Relaxed surfaces of AlO2H (Pnma)

Miller indices refer to the conventional cell with roughly a = 9.4 Å, b = 2.8 Å, c = 4.4 Å. A slab's termination, or an adsorbate's site, needn't be the most stable one. Unless it was free, the lattice is the bulk crystal's, which may come from another functional.

A (100) slab (8 Al, 8 H and 16 O atoms), relaxed in r2SCAN:
32
Lattice="2.8427 0 0 0 4.3979 0 0 0 31.7393" pbc="T T F"
H 2.132 3.693 6.706
O 2.132 2.742 6.86
Al 0.711 2.025 7.889
O 2.132 0.906 8.312
O 0.711 3.136 9.311
Al 2.132 4.21 9.785
H 0.711 1.818 10.362
O 0.711 0.872 10.657
O 2.132 3.54 11.668
H 2.132 2.601 11.995
Al 0.711 0.205 12.522
O 2.132 1.278 13.032
O 0.711 3.476 14.001
Al 2.132 2.404 14.512
H 0.711 0.394 15.037
O 0.711 1.334 15.363
O 2.132 3.063 16.376
H 2.132 4.004 16.703
Al 0.711 1.994 17.227
O 2.132 0.922 17.738
O 0.711 3.12 18.707
Al 2.132 4.193 19.217
H 0.711 1.797 19.744
O 0.711 0.858 20.072
O 2.132 3.526 21.083
H 2.132 2.58 21.377
Al 0.711 0.188 21.954
O 2.132 1.262 22.428
O 0.711 3.492 23.427
Al 2.132 2.373 23.85
O 0.711 1.656 24.879
H 0.711 0.705 25.033

A (111) slab (20 Al, 20 H and 40 O atoms), relaxed in r2SCAN:
80
Lattice="5.2367 0 0 1.5432 9.7146 0 0 0 25.4895" pbc="T T F"
H 0.712 4.407 5.795
O 5.162 4.666 6.267
H 5.714 9.61 7.462
O 3.531 0.63 7.557
O 0.909 1.465 7.75
O 3.969 7.885 7.686
H 4.886 7.603 7.837
Al 5.03 5.057 7.91
H 1.553 2.161 8.002
Al 3.43 9.634 8.122
O 1.862 8.684 8.408
O 3.388 5.353 8.475
Al 2.525 6.96 8.472
Al 4.51 1.827 8.595
O 6.088 6.22 8.673
O 5.22 3.604 9.032
O 2.97 2.595 9.236
H 0.772 3.741 9.629
O 2.088 0.02 9.907
Al 3.39 4.234 10.013
O 4.705 0.956 10.145
O 2.555 7.18 10.318
H 4.742 8.553 10.282
Al 1.933 9.08 10.307
Al 6.082 6.225 10.587
H 3.336 6.678 10.712
O 5.526 8.099 10.694
Al 3.001 1.374 10.782
O 1.757 4.626 10.757
H 0.55 1.787 11.033
O 4.409 5.536 10.988
O 1.347 1.998 11.591
O 3.571 3.051 11.601
H 4.359 3.252 12.182
O 2.066 9.148 12.173
O 3.142 0.395 12.39
Al 1.89 3.708 12.379
O 6.174 6.599 12.513
H 3.177 8.001 12.569
Al 5.625 8.531 12.625
Al 4.52 5.618 12.865
H 1.731 6.148 12.921
O 3.97 7.549 12.977
Al 1.474 0.727 13.11
O 5.459 4.039 13.099
H 4.242 1.182 13.307
O 2.842 5.001 13.317
O 5.03 1.384 13.889
O 2.018 2.436 13.898
H 2.814 2.647 14.456
O 5.735 8.613 14.502
Al 5.6 3.061 14.707
O 3.151 9.523 14.733
O 4.619 6.05 14.796
H 1.571 7.471 14.778
Al 4.062 7.924 14.903
Al 2.975 5.069 15.183
H 5.402 5.595 15.207
O 2.353 6.969 15.171
O 3.896 3.478 15.344
Al 5.211 0.2 15.477
O 1.277 4.415 15.583
H 2.593 0.694 15.86
O 0.394 1.839 16.253
O 3.382 0.83 16.458
O 4.056 7.929 16.816
Al 4.091 2.607 16.894
Al 2.383 7.189 17.017
O 1.519 8.796 17.015
O 3.046 5.465 17.082
Al 1.477 4.515 17.368
H 1.811 2.274 17.488
Al 5.115 9.091 17.58
O 2.455 2.97 17.74
H 5.258 6.545 17.653
O 6.175 6.264 17.804
O 5.071 3.804 17.932
H 4.431 4.539 18.027
O 4.983 9.482 19.222
H 2.652 0.027 19.695

A (011) slab (20 Al, 20 H and 40 O atoms), relaxed in r2SCAN:
80
Lattice="5.2367 0 0 0 9.4167 0 0 0 25.6654" pbc="T T F"
O 5.058 1.924 7.017
O 2.44 2.784 7.017
H 0.471 1.198 7.141
H 3.09 3.511 7.141
Al 3.413 1.335 7.717
Al 0.795 3.374 7.717
O 1.335 5.186 7.714
O 3.954 8.939 7.714
H 2.231 5.486 7.949
H 4.85 8.639 7.949
O 1.845 0.469 8.216
O 4.463 4.239 8.216
Al 5.14 5.922 8.697
Al 2.522 8.203 8.697
O 3.465 6.653 9.074
O 0.847 7.472 9.074
O 3.609 1.862 9.428
O 0.99 2.846 9.428
Al 1.905 1.334 9.953
Al 4.523 3.374 9.953
H 4.717 0.811 10.063
H 2.099 3.898 10.063
O 5.151 5.22 10.422
O 2.533 8.905 10.422
O 0.269 0.474 10.569
O 2.888 4.234 10.569
Al 3.448 6.07 10.905
Al 0.83 8.055 10.905
H 0.693 5.57 10.954
H 3.312 8.555 10.954
O 1.783 6.58 11.527
O 4.401 7.545 11.527
O 2.043 1.867 11.748
O 4.661 2.841 11.748
Al 0.373 1.362 12.345
Al 2.992 3.346 12.345
H 3.169 0.838 12.452
H 0.551 3.87 12.452
O 3.562 5.22 12.71
O 0.944 8.905 12.71
O 3.964 0.512 12.955
O 1.346 4.197 12.955
H 4.357 5.547 13.213
H 1.739 8.578 13.213
Al 1.916 6.071 13.321
Al 4.534 8.055 13.321
O 0.247 6.575 13.918
O 2.865 7.55 13.918
O 0.507 1.872 14.138
O 3.125 2.837 14.138
H 1.596 0.862 14.711
H 4.214 3.847 14.711
Al 4.078 1.361 14.76
Al 1.459 3.347 14.76
O 2.02 5.182 15.096
O 4.638 8.943 15.096
O 2.375 0.512 15.243
O 4.993 4.197 15.243
H 2.809 5.519 15.602
H 0.19 8.606 15.602
Al 0.384 6.042 15.712
Al 3.003 8.083 15.712
O 3.917 6.57 16.237
O 1.299 7.555 16.237
O 4.061 1.945 16.591
O 1.443 2.764 16.591
Al 2.386 1.213 16.969
Al 5.004 3.495 16.969
O 0.445 5.178 17.449
O 3.063 8.947 17.449
H 0.058 0.778 17.716
H 2.676 3.931 17.716
Al 4.113 6.043 17.948
Al 1.495 8.082 17.948
O 0.954 0.478 17.951
O 3.572 4.23 17.951
H 1.818 5.906 18.525
H 4.436 8.219 18.525
O 2.468 6.633 18.649
O 5.086 7.492 18.649

A (112) slab (24 Al, 24 H and 48 O atoms), relaxed in r2SCAN:
96
Lattice="7.188 0 0 2.2485 9.576 0 0 0 24.7253" pbc="T T F"
H 6.99 2.623 6.854
H 1.838 0.206 7.371
O 3.594 2.439 7.385
O 7.488 3.267 7.369
O 6.878 8.704 7.679
Al 2.098 3.22 7.811
H 3.406 6.301 7.815
H 7.786 8.41 7.798
O 2.535 0.012 8.001
O 2.103 4.958 7.973
Al 4.406 1.011 8.083
O 3.72 7.198 8.063
O 6.154 1.221 8.208
Al 5.44 7.756 8.304
H 4.622 3.472 8.58
O 6.228 6.173 8.642
Al 7.955 5.664 8.805
H 7.024 0.161 9.001
Al 6.894 2.56 9.162
O 1.535 2.244 9.253
O 5.206 3.558 9.368
O 2.724 9.321 9.685
Al 2.193 0.62 9.825
O 8.601 6.959 9.773
O 3.964 1.089 9.858
Al 3.161 7.41 9.88
O 7.373 4.426 10.048
O 4.966 8.248 10.031
Al 5.597 5.273 10.246
H 2.346 3.043 10.415
O 3.879 5.83 10.434
H 5.517 7.748 10.712
H 7.102 9.443 10.671
O 6.468 1.901 10.868
H 7.934 4.546 10.86
Al 4.7 2.384 10.994
O 2.953 3.234 11.178
O 6.327 6.557 11.427
O 7.664 9.017 11.365
Al 7.168 0.302 11.507
Al 8.097 7.095 11.542
O 1.753 0.806 11.591
O 2.671 7.939 11.712
O 5.148 4.122 11.801
Al 3.362 4.971 11.972
H 7.291 2.746 12.135
O 1.582 5.462 12.116
H 3.25 7.467 12.369
H 4.822 9.157 12.356
O 4.242 1.586 12.609
H 5.721 4.302 12.591
Al 2.462 2.077 12.753
O 7.864 2.926 12.924
O 5.402 8.686 13.013
O 4.071 6.243 13.134
Al 5.844 6.746 13.219
Al 7.164 9.529 13.183
O 6.685 0.492 13.299
O 7.596 7.608 13.36
O 2.871 3.815 13.547
Al 1.125 4.664 13.731
H 5.078 2.502 13.866
O 6.544 5.148 13.857
H 2.555 8.877 14.013
H 8.159 7.182 14.055
O 1.945 1.219 14.291
H 3.478 4.006 14.31
Al 7.415 1.776 14.479
O 5.639 2.622 14.678
O 3.106 8.376 14.694
Al 4.912 9.214 14.845
O 1.86 5.96 14.867
Al 3.631 6.428 14.9
O 4.411 0.089 14.953
O 5.349 7.304 15.041
O 7.806 3.491 15.357
O 4.289 4.805 15.472
Al 6.118 4.489 15.563
H 5.988 6.888 15.725
Al 5.057 1.385 15.92
O 6.784 0.876 16.083
H 1.202 3.577 16.146
Al 2.633 8.869 16.422
O 6.858 5.828 16.517
Al 1.418 6.037 16.643
O 3.289 7.037 16.725
O 4.353 9.426 16.662
O 3.721 2.091 16.753
H 2.418 0.748 16.91
Al 3.726 3.829 16.915
H 7.474 8.215 16.927
O 8.382 7.921 17.046
O 2.23 4.609 17.34
O 5.524 3.782 17.356
H 3.986 6.842 17.354
H 6.022 4.426 17.872

A (213) slab (36 Al, 36 H and 72 O atoms), relaxed in r2SCAN with the first 64 atoms held:
144
Lattice="9.5955 0 0 -4.5423 9.7706 0 0 0 26.8726" pbc="T T F"
H -0.06 4.132 11.122
Al 4.005 9.555 11.149
O 4.307 7.6 11.216
H -0.706 9.004 11.172
O 3.07 5.166 11.272
Al 4.825 4.593 11.426
O 6.578 3.692 11.486
O -1.727 6.099 11.53
O 0.706 0.197 11.575
O 1.996 2.603 11.619
Al 3.749 1.702 11.68
O 5.503 1.13 11.833
H 4.737 7.062 11.933
O -0.275 8.466 11.89
H -0.961 2.163 11.983
Al 0.027 6.511 11.956
H 7.008 3.785 12.378
H -3.232 8.657 12.428
Al 1.478 9.208 12.405
O 0.544 4.819 12.528
O 1.78 7.253 12.472
O 4.051 3.345 12.742
Al 2.298 4.246 12.681
O 5.342 5.751 12.786
O 3.232 9.62 12.831
Al 1.223 1.355 12.936
O -0.531 2.256 12.875
O 2.977 0.782 13.089
O -2.802 8.119 13.145
H 6.108 1.816 13.239
Al -2.5 6.164 13.212
H 2.211 6.715 13.189
H 4.482 3.437 13.634
O -0.746 6.905 13.727
H 3.837 8.309 13.684
Al -1.049 8.86 13.66
O -1.983 4.471 13.784
Al -0.229 3.898 13.937
O 1.525 2.997 13.998
O 2.815 5.404 14.042
O 6.538 1.908 14.131
O 0.706 9.273 14.086
Al 8.292 1.007 14.191
O 0.45 0.435 14.344
H -0.316 6.367 14.445
O 4.267 7.771 14.401
H 3.581 1.468 14.494
Al 4.569 5.816 14.468
H 1.955 3.09 14.89
H 1.31 7.962 14.939
Al -3.575 8.513 14.916
O 5.086 4.124 15.04
O 6.322 6.558 14.983
Al 6.84 3.551 15.193
O -1.002 2.65 15.254
O 0.288 5.056 15.298
O -1.821 8.925 15.342
Al 5.765 0.66 15.447
O 4.012 1.561 15.386
O 7.519 0.087 15.6
Al 2.043 5.469 15.724
H 6.753 6.02 15.7
O 1.74 7.424 15.657
H 1.055 1.121 15.75
H -0.583 2.966 6.826
H -3.04 9.703 7.408
O -0.161 2.462 7.527
O 5.994 7.18 7.79
O 3.274 2.152 7.94
Al 1.702 2.819 8.136
O -0.405 8.523 8.15
H 6.629 3.349 8.206
O 1.462 4.532 8.2
O -2.456 9.56 8.155
Al -2.02 7.585 8.358
H 0.452 8.153 8.382
H 3.078 6.029 8.498
Al 3.953 0.629 8.632
H 4.311 9.388 8.572
O -1.345 5.921 8.758
O 5.652 0.879 9.04
O 7.12 3.289 9.032
O 3.325 6.807 9.016
Al 0.293 5.376 9.119
Al -0.766 2.442 9.302
Al 5.122 7.112 9.315
O 4.766 9.146 9.383
O 0.946 1.88 9.49
H 4.09 2.995 9.466
Al 1.472 0.116 9.924
H 1.803 9.337 9.896
O 5.612 5.517 10.027
O -2.692 7.993 10.059
O -0.486 4.05 10.213
Al -2.288 4.985 10.154
O 3.205 0.556 10.309
Al 6.199 1.975 10.346
O 4.525 2.966 10.345
O 0.855 6.482 10.305
O 7.996 1.455 10.508
O 2.26 8.826 10.629
H 1.555 2.492 10.734
Al 2.598 6.845 10.74
H -2.306 7.446 10.792
H -0.561 2.761 16.139
H -1.242 7.578 16.081
Al 3.449 8.179 16.132
O 3.787 6.198 16.244
O 2.593 3.798 16.364
O 6.064 2.288 16.528
Al 4.39 3.279 16.527
O 7.384 4.697 16.564
O 5.192 8.542 16.568
Al 3.282 0.268 16.719
O 1.48 1.204 16.66
O -0.857 7.031 16.814
O 0.435 9.507 16.845
Al -0.478 5.137 16.948
H 4.244 5.687 16.977
H 6.499 2.258 17.407
O 0.048 3.373 17.383
O 1.281 5.878 17.49
Al 1.76 2.811 17.571
Al 0.925 7.912 17.558
O 3.469 1.964 17.841
O 4.937 4.375 17.833
Al -3.841 9.648 17.753
O 2.722 8.217 17.856
O -2.203 9.102 18.115
Al 6.636 4.624 18.24
H 1.736 5.636 18.301
H 2.969 8.995 18.375
H 5.595 6.871 18.491
Al -1.528 7.438 18.515
O 9.127 0.721 18.672
H 3.96 1.904 18.666
Al -0.708 2.434 18.736
O -1.092 5.464 18.718
O 6.453 6.501 18.723
O 7.316 3.101 18.933
O 0.053 7.844 19.083
O 1.155 2.791 19.345
H -0.508 5.321 19.465
H 1.577 2.287 20.046

A (111) slab (20 Al, 20 H and 40 O atoms), relaxed in r2SCAN:
80
Lattice="5.2367 0 0 1.5432 9.7146 0 0 0 26.6419" pbc="T T F"
H 1.065 5.948 6.092
O 1.63 5.557 6.752
H 0.285 0.673 7.604
H 2.728 2.524 7.589
O 4.906 1.305 7.995
O 2.257 1.792 7.998
O 5.532 8.446 8.237
Al 1.381 5.645 8.44
H 6.465 8.234 8.405
Al 3.361 0.456 8.637
O 3.395 9.187 8.991
Al 0.753 2.395 9.056
O 1.729 4.008 9.15
O 5.005 5.905 9.106
Al 4.098 7.5 9.082
O 2.448 6.731 9.291
H 2.667 3.848 9.397
O 4.556 3.258 9.819
O 3.599 0.665 10.4
O 0.993 1.537 10.605
Al 4.884 4.86 10.671
H 6.287 9.095 10.813
Al 3.462 9.671 10.84
O 4.125 7.769 10.914
Al 2.396 6.775 11.179
O 1.822 8.662 11.247
Al 4.55 1.974 11.314
H 4.89 7.286 11.337
O 3.325 5.248 11.436
H 2.107 2.447 11.579
O 5.976 6.082 11.596
O 2.891 2.606 12.154
O 5.128 3.621 12.199
O 2.042 0.042 12.693
H 0.677 3.816 12.778
O 4.673 0.979 12.902
Al 3.439 4.298 13.003
O 2.483 7.202 13.107
H 4.718 8.561 13.13
Al 1.919 9.129 13.168
Al 6.075 6.193 13.474
H 3.276 6.761 13.512
O 5.512 8.121 13.535
Al 3.012 1.31 13.639
O 1.778 4.628 13.74
H 0.537 1.792 13.864
O 4.409 5.566 13.949
O 1.323 1.987 14.443
O 3.56 3.002 14.488
O 2.018 9.24 15.046
H 4.344 3.16 15.063
O 3.126 0.36 15.206
Al 1.901 3.634 15.328
H 3.105 8.036 15.305
O 6.172 6.66 15.395
Al 5.598 8.547 15.463
O 3.869 7.554 15.728
Al 4.532 5.651 15.802
H 1.707 6.227 15.829
Al 1.567 0.747 15.971
O 5.458 4.07 16.037
O 2.852 4.943 16.242
O 1.895 2.35 16.823
H 3.784 1.76 17.245
O 5.546 8.592 17.351
O 4.722 1.599 17.492
O 2.989 9.417 17.536
Al 5.698 3.212 17.586
Al 3.896 7.822 17.56
O 4.599 6.135 17.651
Al 3.09 5.152 18.005
H 1.529 7.088 18.237
Al 6.613 9.678 18.202
O 2.463 6.876 18.405
O 4.194 3.815 18.644
O 1.545 4.302 18.647
H 0.929 4.935 19.038
H 3.723 3.084 19.053
O 4.821 0.051 19.889
H 1.693 9.374 20.55

A (013) slab (32 Al, 32 H and 64 O atoms), relaxed in r2SCAN:
128
Lattice="9.4167 0 0 0 9.5955 0 0 0 25.5947" pbc="T T F"
H 2.907 0.316 6.993
H 1.801 5.114 6.993
O 1.084 4.769 7.533
O 3.625 9.567 7.533
H 7.993 2.339 8.004
O 8.661 3.129 8.022
H 6.132 7.137 8.004
O 5.465 7.927 8.022
O 6.665 1.477 8.097
O 7.461 6.275 8.097
H 4.172 3.014 8.203
H 0.537 7.812 8.203
O 1.678 1.528 8.333
Al 1.031 3.115 8.326
O 3.03 6.326 8.333
Al 3.678 7.913 8.326
Al 7.804 4.642 8.537
Al 6.321 9.439 8.537
O 4.182 2.534 9.034
O 0.526 7.332 9.034
Al 3.138 0.901 9.251
Al 1.57 5.698 9.251
O 6.486 3.967 9.417
O 7.639 8.764 9.417
H 0.677 0.723 9.542
H 4.032 5.52 9.542
Al 6.099 2.222 9.674
O 1.861 3.913 9.709
Al 8.026 7.019 9.674
O 2.848 8.711 9.709
O 5.162 0.437 9.865
O 8.963 5.234 9.865
O 0.497 0.273 10.403
O 4.211 5.071 10.403
H 5.411 0.013 10.721
O 7.495 1.683 10.731
Al 3.348 3.345 10.699
H 8.714 4.811 10.721
O 6.63 6.48 10.731
Al 1.361 8.142 10.699
O 2.805 1.605 10.928
H 0.818 3.271 10.908
O 1.903 6.403 10.928
H 3.891 8.069 10.908
Al 6.05 4.767 11.014
Al 8.075 9.565 11.014
O 5.177 2.981 11.28
O 8.948 7.778 11.28
O 0.495 2.803 11.71
O 4.214 7.6 11.71
Al 1.373 1.072 11.998
O 7.524 4.229 12.003
Al 3.335 5.87 11.998
O 6.601 9.026 12.003
H 3.91 0.955 12.143
H 5.491 2.545 12.11
H 0.798 5.753 12.143
H 8.634 7.343 12.11
Al 8.036 2.485 12.274
O 2.829 4.118 12.28
Al 6.089 7.283 12.274
O 1.88 8.915 12.28
O 8.927 0.74 12.613
O 5.198 5.538 12.613
O 4.218 0.537 12.982
O 0.49 5.335 12.982
O 6.588 1.957 13.315
Al 1.381 3.589 13.321
O 7.537 6.755 13.315
Al 3.328 8.387 13.321
H 8.619 0.322 13.452
H 3.925 3.53 13.484
H 5.507 5.12 13.452
H 0.783 8.328 13.484
Al 6.081 0.205 13.596
O 1.893 1.846 13.591
Al 8.044 5.003 13.596
O 2.816 6.644 13.591
O 8.922 3.272 13.885
O 5.203 8.07 13.885
O 4.24 3.094 14.315
O 0.469 7.892 14.315
Al 3.367 1.308 14.581
Al 1.342 6.106 14.581
H 8.599 2.804 14.687
O 6.611 4.469 14.667
H 5.526 7.602 14.687
O 7.514 9.267 14.667
H 0.703 1.264 14.873
Al 6.069 2.73 14.896
O 1.922 4.392 14.864
H 4.006 6.061 14.873
Al 8.056 7.528 14.896
O 2.787 9.19 14.864
O 5.205 1.004 15.191
O 8.92 5.802 15.191
O 0.453 0.84 15.73
O 4.255 5.638 15.73
O 7.556 2.162 15.886
Al 3.317 3.853 15.921
O 6.569 6.96 15.886
Al 1.391 8.651 15.921
H 5.385 0.555 16.053
H 8.74 5.352 16.053
O 2.93 2.108 16.178
O 1.778 6.906 16.178
Al 7.846 0.377 16.344
Al 6.279 5.174 16.344
O 5.235 3.54 16.561
O 8.89 8.338 16.561
Al 1.613 1.433 17.058
Al 3.096 6.231 17.058
Al 8.386 2.96 17.269
O 7.739 4.547 17.261
Al 5.739 7.757 17.269
O 6.387 9.345 17.261
H 5.245 3.061 17.392
H 8.88 7.858 17.392
O 2.752 4.598 17.498
O 1.956 9.396 17.498
O 0.756 2.945 17.573
H 1.423 3.736 17.591
O 3.952 7.743 17.573
H 3.285 8.534 17.591
O 8.333 1.306 18.062
O 5.792 6.104 18.062
H 7.615 0.961 18.601
H 6.51 5.758 18.601

A (001) slab (12 Al, 12 H and 24 O atoms), relaxed in r2SCAN:
48
Lattice="2.8427 0 0 0 9.4167 0 0 0 28.5217" pbc="T T F"
H 2.132 8.808 6.94
O 0.711 1.81 7.403
O 2.132 8.3 7.759
Al 2.132 1.77 8.355
Al 0.711 8.223 8.999
H 0.711 5.194 9.118
O 0.711 0.509 9.543
O 2.132 2.906 9.729
O 2.132 7.506 9.958
O 0.711 5.208 10.078
H 0.711 0.8 10.479
Al 0.711 3.34 10.777
Al 2.132 6.08 11.135
H 2.132 8.654 11.348
O 2.132 4.243 11.845
O 0.711 1.894 11.917
O 0.711 6.606 12.18
O 2.132 8.932 12.289
H 2.132 3.939 12.785
Al 2.132 1.384 12.965
Al 0.711 8.058 13.344
H 0.711 5.517 13.551
O 0.711 0.505 14.031
O 2.132 2.834 14.124
O 2.132 7.542 14.398
O 0.711 5.213 14.49
H 0.711 0.808 14.971
Al 0.711 3.349 15.177
Al 2.132 6.093 15.557
H 2.132 8.647 15.737
O 2.132 4.223 16.233
O 0.711 1.898 16.342
O 0.711 6.603 16.605
O 2.132 8.951 16.677
H 2.132 3.946 17.173
Al 2.132 1.372 17.387
Al 0.711 8.049 17.745
H 0.711 5.508 18.043
O 0.711 0.5 18.443
O 2.132 2.797 18.563
O 2.132 7.614 18.793
O 0.711 5.217 18.978
H 0.711 0.486 19.403
Al 0.711 3.515 19.522
Al 2.132 6.478 20.167
O 2.132 3.592 20.763
O 0.711 6.519 21.119
H 2.132 4.1 21.582
